Relaxed structures: P63/mmc Mg(0001) on P-3m1 HfSe2(0001)

13 cells of Mg(0001) on 9 of HfSe2(0001), with [2-750] along [11-20]; the film is strained by −0.6% and −0.6% in the plane and +0.4% along its normal. The learned potential PET-MAD placed the film on the substrate, for up to three pairs of terminations. DFT then relaxed up to 6 Å on each side of the interface, with the rest of the substrate held and the rest of the film rigid, and the same atoms of each slab alone.

The interface (Hf36Mg65Se72), relaxed in r2SCAN+rVV10:
173
Lattice="11.2643 0 0 -5.6322 9.7552 0 0 0 48" pbc="T T F"
Se 1.875 1.083 6.646
Se 5.63 1.083 6.646
Se 9.384 1.083 6.646
Se -0.003 4.334 6.646
Se 3.752 4.334 6.646
Se 7.507 4.334 6.646
Se -1.88 7.586 6.646
Se 1.875 7.586 6.646
Se 5.63 7.586 6.646
Hf 1.873 3.245 8.2
Hf 5.628 3.245 8.2
Hf 9.383 3.245 8.2
Hf -0.004 6.497 8.2
Hf 3.751 6.497 8.2
Hf 7.505 6.497 8.2
Hf -1.881 9.749 8.2
Hf 1.873 9.749 8.2
Hf 5.628 9.749 8.2
Se -0.002 2.17 9.751
Se 3.753 2.17 9.751
Se 7.508 2.17 9.751
Se -1.879 5.422 9.751
Se 1.876 5.422 9.751
Se 5.631 5.422 9.751
Se -3.756 8.673 9.751
Se -0.002 8.673 9.751
Se 3.753 8.673 9.751
Se 1.877 1.084 12.857
Se 5.632 1.084 12.857
Se 9.387 1.084 12.857
Se 0 4.336 12.857
Se 3.755 4.336 12.857
Se 7.509 4.336 12.857
Se -1.877 7.587 12.857
Se 1.877 7.587 12.857
Se 5.632 7.587 12.857
Hf 0 0 14.412
Hf 3.755 0 14.412
Hf 7.51 0 14.412
Hf -1.877 3.252 14.412
Hf 1.877 3.252 14.412
Hf 5.632 3.252 14.412
Hf -3.755 6.503 14.412
Hf 0 6.503 14.412
Hf 3.755 6.503 14.412
Se 0 2.168 15.967
Se 3.755 2.168 15.967
Se 7.51 2.168 15.967
Se -1.877 5.42 15.967
Se 1.877 5.42 15.967
Se 5.632 5.42 15.967
Se -3.755 8.671 15.967
Se 0 8.671 15.967
Se 3.755 8.671 15.967
Se 1.877 1.084 19.047
Se 5.632 1.084 19.047
Se 9.387 1.084 19.047
Se 0 4.336 19.047
Se 3.755 4.336 19.047
Se 7.509 4.336 19.047
Se -1.877 7.587 19.047
Se 1.877 7.587 19.047
Se 5.632 7.587 19.047
Hf 0 0 20.602
Hf 3.755 0 20.602
Hf 7.51 0 20.602
Hf -1.877 3.252 20.602
Hf 1.877 3.252 20.602
Hf 5.632 3.252 20.602
Hf -3.755 6.503 20.602
Hf 0 6.503 20.602
Hf 3.755 6.503 20.602
Se 0 2.168 22.158
Se 3.755 2.168 22.158
Se 7.51 2.168 22.158
Se -1.877 5.42 22.158
Se 1.877 5.42 22.158
Se 5.632 5.42 22.158
Se -3.755 8.671 22.158
Se 0 8.671 22.158
Se 3.755 8.671 22.158
Se 1.903 1.089 25.169
Se 5.643 1.089 25.188
Se 9.377 1.095 25.171
Se 0.008 4.34 25.203
Se 3.767 4.324 25.189
Se 7.511 4.322 25.187
Se -1.856 7.581 25.188
Se 1.873 7.59 25.196
Se 5.635 7.571 25.158
Hf -0.002 0.004 26.662
Hf 3.763 0.001 26.712
Hf 7.503 0.012 26.721
Hf 5.631 3.25 26.733
Hf 1.882 3.252 26.718
Hf 9.381 3.258 26.723
Hf -0.002 6.505 26.742
Hf 3.746 6.501 26.704
Hf 7.508 6.5 26.696
Se -0.004 2.147 28.311
Se 5.633 5.428 28.33
Se -3.765 8.676 28.288
Se 3.773 8.673 28.298
Se 3.754 2.158 28.356
Se 7.513 2.172 28.368
Se -1.892 5.428 28.358
Se 1.889 5.405 28.359
Se 0.009 8.68 28.364
Mg 4.675 0.005 30.98
Mg 7.703 0.827 30.991
Mg -0.494 1.566 31.006
Mg 2.529 2.279 30.995
Mg 5.516 3.034 30.969
Mg 8.573 3.798 30.994
Mg 3.324 5.312 31.001
Mg 6.349 6.022 31.004
Mg -1.847 6.748 31.036
Mg 4.204 8.322 31.014
Mg -3.994 9.016 31.013
Mg 0.353 4.551 31.087
Mg 1.175 7.564 31.054
Mg 2.946 0.556 33.622
Mg 5.971 1.309 33.61
Mg 9.008 2.063 33.63
Mg 3.813 3.567 33.625
Mg 6.841 4.301 33.625
Mg 4.666 6.566 33.636
Mg -3.565 7.3 33.64
Mg -0.538 8.059 33.647
Mg 2.496 8.827 33.642
Mg 5.54 9.568 33.632
Mg 0.786 2.812 33.658
Mg -1.395 5.054 33.668
Mg 1.64 5.822 33.67
Mg 4.664 0.05 36.272
Mg 7.696 0.801 36.272
Mg -0.535 1.551 36.272
Mg 2.498 2.301 36.272
Mg 5.53 3.052 36.272
Mg 8.563 3.802 36.272
Mg 0.331 4.553 36.272
Mg 3.364 5.303 36.272
Mg 6.397 6.053 36.272
Mg -1.835 6.804 36.272
Mg 1.198 7.554 36.272
Mg 4.231 8.305 36.272
Mg -4.001 9.055 36.272
Mg 2.931 0.548 38.876
Mg 5.964 1.299 38.876
Mg 8.996 2.049 38.876
Mg 0.765 2.8 38.876
Mg 3.798 3.55 38.876
Mg 6.83 4.301 38.876
Mg -1.401 5.051 38.876
Mg 1.631 5.801 38.876
Mg 4.664 6.552 38.876
Mg -3.568 7.302 38.876
Mg -0.535 8.053 38.876
Mg 2.498 8.803 38.876
Mg 5.531 9.553 38.876
Mg 4.664 0.05 41.499
Mg 7.696 0.8 41.499
Mg -0.535 1.55 41.499
Mg 2.497 2.301 41.499
Mg 5.53 3.051 41.499
Mg 8.563 3.802 41.499
Mg 0.331 4.552 41.499
Mg 3.364 5.302 41.499
Mg 6.397 6.053 41.499
Mg -1.835 6.803 41.499
Mg 1.198 7.554 41.499
Mg 4.23 8.304 41.499
Mg -4.001 9.054 41.499

The strained slab of P63/mmc Mg(0001) alone (Mg65), relaxed in r2SCAN+rVV10:
65
Lattice="11.2643 0 0 -5.6322 9.7552 0 0 0 24" pbc="T T F"
Mg 4.671 0.052 6.775
Mg 7.703 0.803 6.777
Mg -0.527 1.553 6.782
Mg 2.505 2.302 6.781
Mg 5.538 3.053 6.771
Mg 8.57 3.805 6.775
Mg 0.339 4.554 6.783
Mg 3.371 5.304 6.778
Mg 6.403 6.056 6.78
Mg -1.828 6.806 6.782
Mg 1.206 7.556 6.781
Mg 4.238 8.307 6.78
Mg -3.994 9.056 6.781
Mg 2.938 0.553 9.402
Mg 5.97 1.304 9.4
Mg 9.004 2.052 9.401
Mg 0.774 2.804 9.405
Mg 3.806 3.556 9.401
Mg 6.838 4.303 9.4
Mg -1.394 5.053 9.404
Mg 1.639 5.807 9.404
Mg 4.672 6.557 9.403
Mg -3.561 7.305 9.405
Mg -0.529 8.057 9.402
Mg 2.504 8.808 9.404
Mg 5.539 9.557 9.404
Mg 4.671 0.051 12.001
Mg 7.704 0.801 12.001
Mg -0.527 1.552 12.001
Mg 2.505 2.302 12.001
Mg 5.538 3.053 12.001
Mg 8.571 3.803 12.001
Mg 0.339 4.553 12.001
Mg 3.372 5.304 12.001
Mg 6.404 6.054 12.001
Mg -1.827 6.805 12.001
Mg 1.206 7.555 12.001
Mg 4.238 8.305 12.001
Mg -3.993 9.056 12.001
Mg 2.939 0.549 14.605
Mg 5.971 1.3 14.605
Mg 9.004 2.05 14.605
Mg 0.773 2.8 14.605
Mg 3.805 3.551 14.605
Mg 6.838 4.301 14.605
Mg -1.394 5.052 14.605
Mg 1.639 5.802 14.605
Mg 4.672 6.553 14.605
Mg -3.56 7.303 14.605
Mg -0.527 8.053 14.605
Mg 2.505 8.804 14.605
Mg 5.538 9.554 14.605
Mg 4.671 0.05 17.229
Mg 7.704 0.801 17.229
Mg -0.528 1.551 17.229
Mg 2.505 2.302 17.229
Mg 5.538 3.052 17.229
Mg 8.57 3.802 17.229
Mg 0.339 4.553 17.229
Mg 3.372 5.303 17.229
Mg 6.404 6.054 17.229
Mg -1.827 6.804 17.229
Mg 1.205 7.554 17.229
Mg 4.238 8.305 17.229
Mg -3.994 9.055 17.229
